Relaxed crystal structures

Zr2Sn (Pnma), no spin, relaxed in r2SCAN:
{"group": "Pnma", "cell": {"a": 5.993, "b": 4.852, "c": 9.224}, "sites": [["Zr", "4c", 0.1104, 0.25, 0.1959], ["Zr", "4c", 0.151, 0.25, 0.5357], ["Sn", "4c", 0.1738, 0.25, 0.8655]]}

Zr2Pb (Pnma), relaxed in r2SCAN:
{"group": "Pnma", "cell": {"a": 6.06, "b": 4.894, "c": 9.331}, "sites": [["Zr", "4c", 0.1146, 0.25, 0.1988], ["Zr", "4c", 0.1456, 0.25, 0.5378], ["Pb", "4c", 0.1653, 0.25, 0.8694]]}

Zr2Tl (P63/mmc), relaxed in r2SCAN:
{"group": "P6_3/mmc", "cell": {"a": 5.087, "c": 6.04}, "sites": [["Zr", "2a", 0, 0, 0], ["Zr", "2d", "1/3", "2/3", 0.75], ["Tl", "2c", "1/3", "2/3", 0.25]]}

Zr2Sb (P63/mmc), relaxed in r2SCAN:
{"group": "P6_3/mmc", "cell": {"a": 5.08, "c": 5.915}, "sites": [["Zr", "2a", 0, 0, 0], ["Zr", "2d", "1/3", "2/3", 0.75], ["Sb", "2c", "1/3", "2/3", 0.25]]}
